Relaxed structures from a DFT study of these cases:
- (cyclopentadienyl)tris(dimethylamido)hafnium adsorbed on a full inhibitor layer of butanal (bound by butanal → C4H7O* + ½ H2; 3.8 per nm²) on bare Ru(0001)
- the reaction HfCp(NMe2)3 → C11H22HfN3* + H* (by C-H scission; HfCp(NMe2)3 = (cyclopentadienyl)tris(dimethylamido)hafnium) at a full inhibitor layer of butanal (bound by butanal → C4H7O* + ½ H2; 3.8 per nm²) on bare Ru(0001)
- the reaction HfCp(NMe2)3 → Hf(C5H5)(NMe2)2* + NMe2* (HfCp(NMe2)3 = (cyclopentadienyl)tris(dimethylamido)hafnium) at a full inhibitor layer of butanal (bound by butanal → C4H7O* + ½ H2; 3.8 per nm²) on bare Ru(0001)
- the reaction [C4H7O]* + HfCp(NMe2)3 → NMe2* + [C4H7O]Hf(C5H5)(NMe2)2* (HfCp(NMe2)3 = (cyclopentadienyl)tris(dimethylamido)hafnium) at a full inhibitor layer of butanal (bound by butanal → C4H7O* + ½ H2; 3.8 per nm²) on bare Ru(0001)
- (cyclopentadienyl)tris(dimethylamido)hafnium adsorbed on a full inhibitor layer of butanal (bound by butanal → C4H7O* + ½ H2; 3.8 per nm²), less one molecule per cell, on bare Ru(0001)
- the reaction HfCp(NMe2)3 → C11H22HfN3* + H* (by C-H scission; HfCp(NMe2)3 = (cyclopentadienyl)tris(dimethylamido)hafnium) at a full inhibitor layer of butanal (bound by butanal → C4H7O* + ½ H2; 3.8 per nm²), less one molecule per cell, on bare Ru(0001)
- the reaction [C4H7O]* + HfCp(NMe2)3 → NMe2* + [C4H7O]Hf(C5H5)(NMe2)2* (HfCp(NMe2)3 = (cyclopentadienyl)tris(dimethylamido)hafnium) at a full inhibitor layer of butanal (bound by butanal → C4H7O* + ½ H2; 3.8 per nm²), less one molecule per cell, on bare Ru(0001)
- the reaction HfCp(NMe2)3 → Hf(C5H5)(NMe2)2* + NMe2* (HfCp(NMe2)3 = (cyclopentadienyl)tris(dimethylamido)hafnium) at a full inhibitor layer of butanal (bound by butanal → C4H7O* + ½ H2; 3.8 per nm²), less one molecule per cell, on bare Ru(0001)

They can include metastable forms and reference structures, such as a clean host or a free molecule. Learned potentials proposed many of the starting structures, and made any amorphous part.

A slab (C35H65HfN3O6Ru100), relaxed in r2SCAN+rVV10 with the first 50 atoms held:
210
Lattice="13.485 0 0 -6.7425 11.6784 0 0 0 30" pbc="T T F"
Ru 0 1.557 6
Ru 2.697 1.557 6
Ru 5.394 1.557 6
Ru 8.091 1.557 6
Ru 10.788 1.557 6
Ru -1.349 3.893 6
Ru 1.348 3.893 6
Ru 4.045 3.893 6
Ru 6.742 3.893 6
Ru 9.439 3.893 6
Ru -2.697 6.229 6
Ru 0 6.229 6
Ru 2.697 6.229 6
Ru 5.394 6.229 6
Ru 8.091 6.229 6
Ru -4.046 8.564 6
Ru -1.349 8.564 6
Ru 1.348 8.564 6
Ru 4.045 8.564 6
Ru 6.742 8.564 6
Ru -5.394 10.9 6
Ru -2.697 10.9 6
Ru 0 10.9 6
Ru 2.697 10.9 6
Ru 5.394 10.9 6
Ru 1.348 0.779 8.126
Ru 4.045 0.779 8.126
Ru 6.742 0.779 8.126
Ru 9.439 0.779 8.126
Ru 12.136 0.779 8.126
Ru 0 3.114 8.126
Ru 2.697 3.114 8.126
Ru 5.394 3.114 8.126
Ru 8.091 3.114 8.126
Ru 10.788 3.114 8.126
Ru -1.349 5.45 8.126
Ru 1.348 5.45 8.126
Ru 4.045 5.45 8.126
Ru 6.742 5.45 8.126
Ru 9.439 5.45 8.126
Ru -2.697 7.786 8.126
Ru 0 7.786 8.126
Ru 2.697 7.786 8.126
Ru 5.394 7.786 8.126
Ru 8.091 7.786 8.126
Ru -4.046 10.121 8.126
Ru -1.349 10.121 8.126
Ru 1.348 10.121 8.126
Ru 4.045 10.121 8.126
Ru 6.742 10.121 8.126
Ru 2.69 1.553 10.243
Ru 5.396 1.553 10.249
Ru 8.084 1.56 10.242
Ru 10.804 1.551 10.227
Ru 1.341 3.88 10.247
Ru 4.043 3.882 10.236
Ru -0.005 6.22 10.234
Ru 8.079 6.233 10.235
Ru -1.358 8.565 10.237
Ru 4.037 8.569 10.233
Ru 6.748 8.56 10.242
Ru -2.698 10.893 10.246
Ru -0.023 10.912 10.25
Ru 2.706 10.887 10.234
Ru -0.002 1.545 10.267
Ru -1.353 3.876 10.27
Ru 6.731 3.897 10.289
Ru 9.435 3.884 10.251
Ru -2.7 6.231 10.282
Ru 2.684 6.239 10.254
Ru 5.398 6.219 10.255
Ru -4.047 8.555 10.269
Ru 1.351 8.556 10.255
Ru -5.396 10.9 10.26
Ru 5.374 10.904 10.255
Ru 9.392 0.738 12.347
Ru 12.153 0.736 12.293
Ru 1.344 0.761 12.308
Ru 6.765 0.784 12.296
Ru 2.747 3.129 12.275
Ru 5.318 3.117 12.314
Ru 8.139 3.113 12.286
Ru 10.721 3.113 12.311
Ru -1.304 5.431 12.295
Ru 1.279 5.443 12.286
Ru 4.027 5.443 12.26
Ru 9.425 5.453 12.287
Ru -0.006 7.779 12.285
Ru 5.387 7.787 12.281
Ru 8.081 7.785 12.334
Ru -4.077 10.114 12.286
Ru -1.336 10.121 12.305
Ru 1.34 10.122 12.259
Ru 4.054 10.11 12.326
Ru 6.74 10.143 12.267
Ru 3.976 0.746 12.401
Ru -0.067 3.044 12.406
Ru 6.711 5.429 12.402
Ru 2.688 7.749 12.372
Ru -2.681 7.76 12.391
O 9.348 2.889 14.118
O 3.986 3.066 14.072
O 0.141 5.282 14.098
H 7.296 1.248 14.235
C 7.902 6.117 14.243
H -0.353 7.872 14.243
H 5.04 7.867 14.189
C -1.352 8.442 14.189
C 4.001 8.377 14.164
C 8.276 0.687 14.259
H 8.866 5.52 14.3
O 8.006 7.43 14.338
O 4.024 9.683 14.327
O -1.268 9.756 14.306
C 3.044 0.848 14.434
H 2.058 1.356 14.383
C 9.405 1.561 14.372
C 4.142 1.746 14.355
C 0.3 3.971 14.403
H 3.996 5.666 14.447
C -0.784 3.079 14.534
H -4.716 9.823 14.489
H 1.072 10.257 14.545
H -1.772 3.543 14.552
C 6.707 5.435 14.621
C 2.914 7.535 14.556
C -2.505 7.721 14.615
H 2.275 5.526 14.8
H -2.051 5.606 14.827
H 5.038 1.511 14.934
H 1.259 3.713 14.862
H 12.339 1 15.044
H 10.235 1.238 15.002
H 7.415 3.446 15.027
C 3.157 6.122 15.02
H 5.962 6.148 14.968
H -3.285 8.385 14.977
H 2.107 8.057 15.071
C 1.488 11.117 15.108
H 5.725 3.734 15.43
C 6.724 4.175 15.449
C -2.394 6.447 15.428
C -4.761 10.443 15.405
H 2.505 10.827 15.372
H -5.737 10.938 15.386
H -2.67 10.93 15.422
C -0.668 1.897 15.466
C -3.633 11.442 15.48
H 0.384 1.629 15.605
H 6.126 9.479 15.611
H -3.395 6.186 15.777
H -0.407 11.547 16.075
H -0.431 6.734 16.306
H -4.751 9.754 16.251
C 0.624 11.315 16.349
H 3.071 0.262 16.46
C 3.477 5.972 16.508
H 5.292 8.211 16.499
C -1.465 6.605 16.633
H 7.051 8.377 16.632
C 6.118 8.935 16.567
H 11.133 2.521 16.69
H 4.549 11.072 16.705
C 12.185 2.247 16.813
H 3.588 4.915 16.762
H 4.397 6.489 16.785
C 7.134 4.477 16.893
H 8.158 4.858 16.933
H 7.76 0.457 16.957
H 0.606 10.41 16.96
H 2.664 6.386 17.11
H -1.745 7.47 17.239
H -0.789 3.106 17.258
H 6.48 5.232 17.338
H -1.507 5.717 17.27
H 9.147 7.444 17.263
H 12.244 1.412 17.51
H 7.082 3.577 17.511
H 3.814 9.739 17.596
C 4.643 10.469 17.622
H -2.94 9.527 17.717
N 5.933 9.821 17.694
H 1.23 0.104 17.84
C 8.866 7.524 18.325
H 7.894 7.033 18.431
H 4.483 11.13 18.479
H 0.762 1.627 18.609
C -3.365 9.513 18.734
C 1.311 0.688 18.763
N -4.676 8.903 18.757
H 2.372 0.951 18.904
H -3.885 6.94 18.905
H -3.409 10.542 19.092
H -2.654 8.963 19.371
Hf 7.048 9.698 19.415
H 5.77 6.848 19.763
N -5.955 11.621 19.897
H 4.046 8.875 20.056
C 5.908 7.704 20.408
C 4.99 8.773 20.568
H 0.205 1.675 20.95
C 0.807 0.764 21.084
C 7.025 7.955 21.239
H 1.829 1.092 21.33
H 7.901 7.331 21.332
C 5.547 9.688 21.483
H 5.098 10.618 21.8
H 0.414 0.224 21.944
C 6.809 9.187 21.895
H 7.487 9.658 22.59

A slab (C35H65HfN3O6Ru100), relaxed in r2SCAN+rVV10 with the first 50 atoms held:
210
Lattice="13.485 0 0 -6.7425 11.6784 0 0 0 30" pbc="T T F"
Ru 0 1.557 6
Ru 2.697 1.557 6
Ru 5.394 1.557 6
Ru 8.091 1.557 6
Ru 10.788 1.557 6
Ru -1.349 3.893 6
Ru 1.348 3.893 6
Ru 4.045 3.893 6
Ru 6.742 3.893 6
Ru 9.439 3.893 6
Ru -2.697 6.229 6
Ru 0 6.229 6
Ru 2.697 6.229 6
Ru 5.394 6.229 6
Ru 8.091 6.229 6
Ru -4.046 8.564 6
Ru -1.349 8.564 6
Ru 1.348 8.564 6
Ru 4.045 8.564 6
Ru 6.742 8.564 6
Ru -5.394 10.9 6
Ru -2.697 10.9 6
Ru 0 10.9 6
Ru 2.697 10.9 6
Ru 5.394 10.9 6
Ru 1.348 0.779 8.126
Ru 4.045 0.779 8.126
Ru 6.742 0.779 8.126
Ru 9.439 0.779 8.126
Ru 12.136 0.779 8.126
Ru 0 3.114 8.126
Ru 2.697 3.114 8.126
Ru 5.394 3.114 8.126
Ru 8.091 3.114 8.126
Ru 10.788 3.114 8.126
Ru -1.349 5.45 8.126
Ru 1.348 5.45 8.126
Ru 4.045 5.45 8.126
Ru 6.742 5.45 8.126
Ru 9.439 5.45 8.126
Ru -2.697 7.786 8.126
Ru 0 7.786 8.126
Ru 2.697 7.786 8.126
Ru 5.394 7.786 8.126
Ru 8.091 7.786 8.126
Ru -4.046 10.121 8.126
Ru -1.349 10.121 8.126
Ru 1.348 10.121 8.126
Ru 4.045 10.121 8.126
Ru 6.742 10.121 8.126
Ru 2.687 1.556 10.236
Ru 5.393 1.554 10.25
Ru 8.083 1.561 10.244
Ru 10.802 1.552 10.227
Ru 1.342 3.882 10.247
Ru 4.04 3.884 10.246
Ru -0.003 6.221 10.235
Ru 8.078 6.231 10.235
Ru -1.354 8.562 10.236
Ru 4.037 8.569 10.233
Ru 6.75 8.56 10.241
Ru -2.695 10.89 10.235
Ru -0.021 10.912 10.248
Ru 2.705 10.889 10.233
Ru -0.006 1.548 10.265
Ru -1.353 3.878 10.27
Ru 6.725 3.895 10.298
Ru 9.432 3.883 10.252
Ru -2.702 6.231 10.28
Ru 2.688 6.239 10.257
Ru 5.396 6.216 10.257
Ru -4.047 8.555 10.272
Ru 1.353 8.555 10.257
Ru -5.4 10.897 10.258
Ru 5.375 10.905 10.255
Ru 9.392 0.742 12.347
Ru 12.155 0.739 12.293
Ru 1.346 0.76 12.312
Ru 6.763 0.786 12.301
Ru 2.748 3.127 12.284
Ru 5.317 3.112 12.328
Ru 8.141 3.115 12.289
Ru 10.726 3.12 12.313
Ru -1.301 5.44 12.297
Ru 1.286 5.446 12.288
Ru 4.028 5.441 12.271
Ru 9.426 5.454 12.284
Ru 0.002 7.78 12.285
Ru 5.391 7.786 12.278
Ru 8.078 7.787 12.336
Ru -4.079 10.111 12.285
Ru -1.332 10.118 12.299
Ru 1.342 10.122 12.259
Ru 4.062 10.113 12.318
Ru 6.743 10.141 12.269
Ru 3.979 0.745 12.362
Ru -0.074 3.055 12.4
Ru 6.707 5.428 12.403
Ru -2.672 7.76 12.378
Ru 2.694 7.756 12.375
O 3.839 2.924 14.133
O 9.316 2.894 14.127
O 0.154 5.3 14.093
C 8.262 0.681 14.249
H 1.858 1.217 14.247
H 7.271 1.232 14.231
H 5.054 7.882 14.199
C 4.035 8.419 14.17
C -1.372 8.501 14.234
C 2.851 0.685 14.28
H 8.812 5.533 14.343
C 7.859 6.132 14.272
O 7.971 7.446 14.34
H -0.384 7.931 14.303
O 4.095 9.724 14.323
O -1.284 9.812 14.309
C 3.949 1.598 14.384
C 9.379 1.569 14.377
C 0.29 3.986 14.397
C -0.817 3.124 14.522
H -1.79 3.62 14.548
H 3.927 5.701 14.532
H 1.079 10.248 14.536
C 6.659 5.449 14.62
C 2.915 7.614 14.557
C -2.532 7.757 14.594
H -4.441 10.3 14.648
H 1.245 3.709 14.852
H 5.894 6.151 14.943
H -3.38 8.374 14.882
H 12.278 1.039 14.986
H 10.205 1.249 15.014
H 4.797 1.315 15.012
H 2.223 5.642 14.955
H 7.407 3.486 15.069
H -2.968 5.673 15.066
C 3.13 6.226 15.102
H 2.121 8.174 15.051
C 1.494 11.111 15.097
C -3.898 11.127 15.151
H -2.873 10.78 15.276
H 2.517 10.831 15.349
C -0.714 1.921 15.424
H 5.691 3.715 15.394
H -1.341 6.179 15.418
C -2.38 6.513 15.445
H 0.336 1.641 15.53
C 6.673 4.193 15.455
H 6.798 9.533 15.926
H -0.395 11.512 16.087
H 5.952 8.024 16.209
C 0.643 11.298 16.349
H -5.62 11.575 16.416
C -4.553 11.365 16.51
C 3.497 6.207 16.587
H 4.977 10.892 16.618
H 11.131 2.524 16.718
C 6.556 8.797 16.708
C 12.18 2.228 16.799
H 4.381 6.813 16.797
H 7.773 0.448 16.95
C 7.011 4.528 16.911
H 3.688 5.184 16.923
C -2.805 6.81 16.881
H -3.855 7.114 16.915
H 3.934 9.512 16.937
H 2.661 0.532 17.021
H 8.021 4.94 16.987
H 7.483 8.324 17.036
H 0.649 10.395 16.963
H -4.452 10.481 17.144
H 2.671 6.608 17.18
H -0.765 3.054 17.269
H 6.323 5.276 17.315
H -2.21 7.621 17.308
C 4.707 10.154 17.389
H 12.241 1.361 17.459
H 6.958 3.639 17.544
H -2.683 5.929 17.517
N 5.868 9.403 17.825
H 4.254 10.694 18.228
H -6.224 11.488 18.794
H 3.113 8.284 19.002
H 8.89 6.408 19.079
H -3.725 8.654 19.095
H 4.748 6.182 19.316
H -0.305 1.127 19.65
H 7.291 6.061 19.736
C 0.287 0.208 19.784
Hf 6.056 9.016 19.824
C 8.184 6.669 19.879
C 3.727 8.085 19.867
N 7.87 8.082 19.855
C -4.397 8.868 19.94
H -4.615 9.938 19.931
C 4.594 6.975 20.034
H 1.232 0.506 20.264
N 6.306 10.91 20.582
H 8.654 6.372 20.831
H -3.838 8.65 20.863
C 3.829 8.894 21.021
H 3.307 9.824 21.191
C 5.222 7.098 21.294
H 12.047 0.737 21.674
H 5.95 6.42 21.712
C 5.919 11.516 21.838
C 4.755 8.284 21.902
H 0.055 0.157 22.419
H 5.346 10.828 22.456
H 5.058 8.653 22.869

A slab (C24H42O6Ru100), relaxed in r2SCAN+rVV10 with the first 50 atoms held:
172
Lattice="13.485 0 0 -6.7425 11.6784 0 0 0 25" pbc="T T F"
Ru 0 1.557 6
Ru 2.697 1.557 6
Ru 5.394 1.557 6
Ru 8.091 1.557 6
Ru 10.788 1.557 6
Ru -1.349 3.893 6
Ru 1.348 3.893 6
Ru 4.045 3.893 6
Ru 6.742 3.893 6
Ru 9.439 3.893 6
Ru -2.697 6.229 6
Ru 0 6.229 6
Ru 2.697 6.229 6
Ru 5.394 6.229 6
Ru 8.091 6.229 6
Ru -4.046 8.564 6
Ru -1.349 8.564 6
Ru 1.348 8.564 6
Ru 4.045 8.564 6
Ru 6.742 8.564 6
Ru -5.394 10.9 6
Ru -2.697 10.9 6
Ru 0 10.9 6
Ru 2.697 10.9 6
Ru 5.394 10.9 6
Ru 1.348 0.779 8.126
Ru 4.045 0.779 8.126
Ru 6.742 0.779 8.126
Ru 9.439 0.779 8.126
Ru 12.136 0.779 8.126
Ru 0 3.114 8.126
Ru 2.697 3.114 8.126
Ru 5.394 3.114 8.126
Ru 8.091 3.114 8.126
Ru 10.788 3.114 8.126
Ru -1.349 5.45 8.126
Ru 1.348 5.45 8.126
Ru 4.045 5.45 8.126
Ru 6.742 5.45 8.126
Ru 9.439 5.45 8.126
Ru -2.697 7.786 8.126
Ru 0 7.786 8.126
Ru 2.697 7.786 8.126
Ru 5.394 7.786 8.126
Ru 8.091 7.786 8.126
Ru -4.046 10.121 8.126
Ru -1.349 10.121 8.126
Ru 1.348 10.121 8.126
Ru 4.045 10.121 8.126
Ru 6.742 10.121 8.126
Ru 2.691 1.56 10.24
Ru 8.082 1.56 10.24
Ru 10.8 1.551 10.228
Ru -0.002 6.222 10.239
Ru 8.082 6.233 10.235
Ru -1.355 8.565 10.241
Ru 4.039 8.567 10.236
Ru 6.75 8.558 10.242
Ru -5.406 10.893 10.243
Ru -2.689 10.901 10.237
Ru 2.704 10.886 10.235
Ru 5.383 1.549 10.251
Ru -0.013 1.553 10.253
Ru -1.353 3.88 10.272
Ru 1.354 3.88 10.254
Ru 4.035 3.885 10.255
Ru 6.732 3.9 10.281
Ru 9.435 3.885 10.25
Ru -2.701 6.231 10.282
Ru 2.69 6.238 10.259
Ru 5.391 6.219 10.256
Ru -4.044 8.553 10.274
Ru 1.352 8.555 10.259
Ru -0.018 10.912 10.252
Ru 5.375 10.904 10.253
Ru 1.332 0.747 12.294
Ru 9.389 0.741 12.342
Ru 12.15 0.74 12.288
Ru 6.757 0.794 12.306
Ru 2.755 3.117 12.318
Ru 5.381 3.116 12.287
Ru 8.141 3.115 12.282
Ru 10.729 3.118 12.314
Ru -1.3 5.438 12.299
Ru 1.288 5.447 12.295
Ru 4.032 5.429 12.28
Ru 9.427 5.454 12.284
Ru -0.001 7.783 12.287
Ru 5.392 7.784 12.282
Ru 8.077 7.784 12.341
Ru -4.07 10.117 12.28
Ru -1.335 10.12 12.311
Ru 1.343 10.118 12.264
Ru 4.065 10.116 12.328
Ru 6.732 10.136 12.262
Ru 3.982 0.781 12.38
Ru -0.08 3.057 12.393
Ru 6.708 5.428 12.387
Ru -2.674 7.751 12.385
Ru 2.697 7.756 12.376
O 9.302 2.888 14.123
O 0.135 5.3 14.087
C 2.673 0.514 14.174
C 8.244 0.675 14.233
H 1.62 0.973 14.156
H 7.251 1.228 14.216
H 5.064 7.904 14.215
C 4.045 8.442 14.184
C -1.392 8.477 14.245
H -4.099 9.971 14.246
O 3.284 2.848 14.313
C 7.841 6.111 14.277
H -0.391 7.925 14.301
O 4.107 9.745 14.347
O -1.328 9.788 14.323
C 9.363 1.561 14.371
C 0.274 3.988 14.4
H 8.793 5.515 14.354
O 7.949 7.427 14.352
C 3.609 1.565 14.466
C -0.828 3.121 14.524
H -1.808 3.606 14.544
H 3.878 5.685 14.513
H 1.05 10.241 14.51
C 6.629 5.433 14.598
C 2.92 7.633 14.551
C -2.531 7.703 14.609
H 1.232 3.709 14.842
H 7.271 3.408 14.916
H 5.872 6.137 14.931
H -3.394 8.29 14.906
C -4.054 10.879 14.915
H 12.288 1.028 14.966
H 10.183 1.239 15.013
H 2.124 8.193 15.041
H -2.93 5.608 15.051
H 2.215 5.69 15.066
C 3.144 6.256 15.123
C 1.457 11.104 15.079
H 4.436 1.348 15.151
H 5.573 3.713 15.275
H -6.18 10.774 15.311
C -0.719 1.911 15.418
C 6.585 4.13 15.358
H -1.324 6.144 15.45
H -3.091 10.75 15.413
H 2.473 10.82 15.355
H 0.334 1.644 15.537
C -2.368 6.456 15.454
C -5.235 10.705 15.861
H -0.451 11.535 16.009
H -5.202 9.724 16.337
C 0.572 11.298 16.306
C 3.64 6.291 16.569
H -5.228 11.475 16.636
H 11.107 2.492 16.699
H 4.569 6.86 16.659
C 12.154 2.19 16.79
C 6.958 4.327 16.83
H 7.699 0.437 16.922
H 7.994 4.665 16.915
H 3.814 5.28 16.944
C -2.835 6.729 16.884
H -3.893 7.005 16.901
H 0.54 10.392 16.914
H 2.895 6.769 17.21
H -0.798 3.004 17.288
H 6.323 5.075 17.308
H -2.269 7.55 17.33
H 12.2 1.307 17.431
H 6.859 3.392 17.386
H -2.703 5.845 17.513

A slab (C24H42O6Ru100), relaxed in r2SCAN+rVV10 with the first 50 atoms held:
172
Lattice="13.485 0 0 -6.7425 11.6784 0 0 0 25" pbc="T T F"
Ru 0 1.557 6
Ru 2.697 1.557 6
Ru 5.394 1.557 6
Ru 8.091 1.557 6
Ru 10.788 1.557 6
Ru -1.349 3.893 6
Ru 1.348 3.893 6
Ru 4.045 3.893 6
Ru 6.742 3.893 6
Ru 9.439 3.893 6
Ru -2.697 6.229 6
Ru 0 6.229 6
Ru 2.697 6.229 6
Ru 5.394 6.229 6
Ru 8.091 6.229 6
Ru -4.046 8.564 6
Ru -1.349 8.564 6
Ru 1.348 8.564 6
Ru 4.045 8.564 6
Ru 6.742 8.564 6
Ru -5.394 10.9 6
Ru -2.697 10.9 6
Ru 0 10.9 6
Ru 2.697 10.9 6
Ru 5.394 10.9 6
Ru 1.348 0.779 8.126
Ru 4.045 0.779 8.126
Ru 6.742 0.779 8.126
Ru 9.439 0.779 8.126
Ru 12.136 0.779 8.126
Ru 0 3.114 8.126
Ru 2.697 3.114 8.126
Ru 5.394 3.114 8.126
Ru 8.091 3.114 8.126
Ru 10.788 3.114 8.126
Ru -1.349 5.45 8.126
Ru 1.348 5.45 8.126
Ru 4.045 5.45 8.126
Ru 6.742 5.45 8.126
Ru 9.439 5.45 8.126
Ru -2.697 7.786 8.126
Ru 0 7.786 8.126
Ru 2.697 7.786 8.126
Ru 5.394 7.786 8.126
Ru 8.091 7.786 8.126
Ru -4.046 10.121 8.126
Ru -1.349 10.121 8.126
Ru 1.348 10.121 8.126
Ru 4.045 10.121 8.126
Ru 6.742 10.121 8.126
Ru 2.69 1.555 10.241
Ru 8.083 1.56 10.241
Ru 10.805 1.552 10.226
Ru 1.341 3.884 10.249
Ru 4.042 3.885 10.241
Ru -0.004 6.221 10.239
Ru 8.08 6.231 10.233
Ru -1.355 8.563 10.238
Ru 4.037 8.568 10.235
Ru 6.749 8.56 10.239
Ru -2.696 10.89 10.24
Ru -0.023 10.912 10.249
Ru 2.705 10.887 10.234
Ru -0.003 1.549 10.267
Ru 5.393 1.552 10.251
Ru -1.353 3.878 10.271
Ru 6.728 3.894 10.289
Ru 9.435 3.884 10.251
Ru -2.699 6.23 10.283
Ru 2.685 6.24 10.258
Ru 5.396 6.218 10.254
Ru -4.047 8.552 10.264
Ru 1.352 8.555 10.258
Ru -5.396 10.902 10.257
Ru 5.373 10.904 10.256
Ru 9.394 0.739 12.343
Ru 12.154 0.742 12.291
Ru 1.348 0.761 12.309
Ru 6.765 0.786 12.297
Ru 2.75 3.132 12.277
Ru 5.315 3.112 12.321
Ru 8.139 3.112 12.284
Ru 10.72 3.113 12.313
Ru -1.303 5.433 12.301
Ru 1.282 5.447 12.297
Ru 4.026 5.447 12.268
Ru 9.424 5.454 12.288
Ru -0.006 7.781 12.29
Ru 5.393 7.784 12.28
Ru 8.078 7.779 12.327
Ru -4.073 10.11 12.276
Ru -1.337 10.123 12.303
Ru 1.34 10.122 12.26
Ru 4.063 10.114 12.325
Ru 6.739 10.145 12.262
Ru 3.972 0.738 12.396
Ru -0.069 3.052 12.404
Ru 6.706 5.423 12.394
Ru -2.683 7.763 12.388
Ru 2.695 7.759 12.376
O 9.358 2.887 14.114
O 3.946 3.006 14.084
O 0.153 5.286 14.114
H 7.299 1.247 14.231
C 7.888 6.102 14.233
H 5.081 7.898 14.203
C 4.061 8.441 14.175
C -1.373 8.482 14.198
C 8.281 0.687 14.251
H 1.968 1.357 14.3
H 8.86 5.515 14.293
O 7.979 7.416 14.332
H -0.377 7.914 14.262
O 4.127 9.743 14.344
O -1.294 9.797 14.309
C 2.931 0.8 14.381
C 9.412 1.559 14.367
C 4.06 1.676 14.355
C 0.318 3.974 14.411
H -4.831 9.754 14.419
C -0.763 3.08 14.545
H 3.92 5.696 14.497
H 1.086 10.251 14.522
H -1.753 3.54 14.58
C 6.701 5.407 14.608
C 2.94 7.63 14.551
C -2.535 7.763 14.608
H 1.286 3.716 14.849
H -2.016 5.674 14.9
H -3.319 8.433 14.949
H 12.354 0.989 14.974
H 10.241 1.232 14.996
H 4.925 1.415 14.97
H 7.399 3.409 14.987
H 5.947 6.11 14.954
H 2.254 5.679 15.058
C 3.179 6.252 15.113
H 2.147 8.185 15.051
C 1.492 11.113 15.093
H -5.934 10.853 15.234
C -4.949 10.384 15.319
C -0.631 1.86 15.424
H 5.721 3.708 15.423
C 6.724 4.141 15.428
H 2.509 10.828 15.367
C -3.838 11.404 15.45
H 0.421 1.576 15.511
C -2.431 6.514 15.457
H -2.868 10.899 15.473
H -3.44 6.228 15.757
H -0.42 11.516 16.03
H -4.966 9.693 16.164
C 0.609 11.301 16.322
H 2.791 0.244 16.413
H -0.542 6.93 16.443
C 3.687 6.282 16.555
H 4.607 6.865 16.642
C -1.585 6.746 16.711
C -1.204 2.128 16.816
H 11.233 2.433 16.756
H 7.724 0.45 16.932
C 7.168 4.426 16.865
H 8.198 4.791 16.885
H 3.883 5.271 16.92
H 0.595 10.398 16.936
H 2.941 6.742 17.207
H -0.655 2.935 17.306
H 6.537 5.183 17.336
H -1.948 7.606 17.279
H 12.341 1.238 17.446
H -1.614 5.87 17.363
H 7.12 3.52 17.474
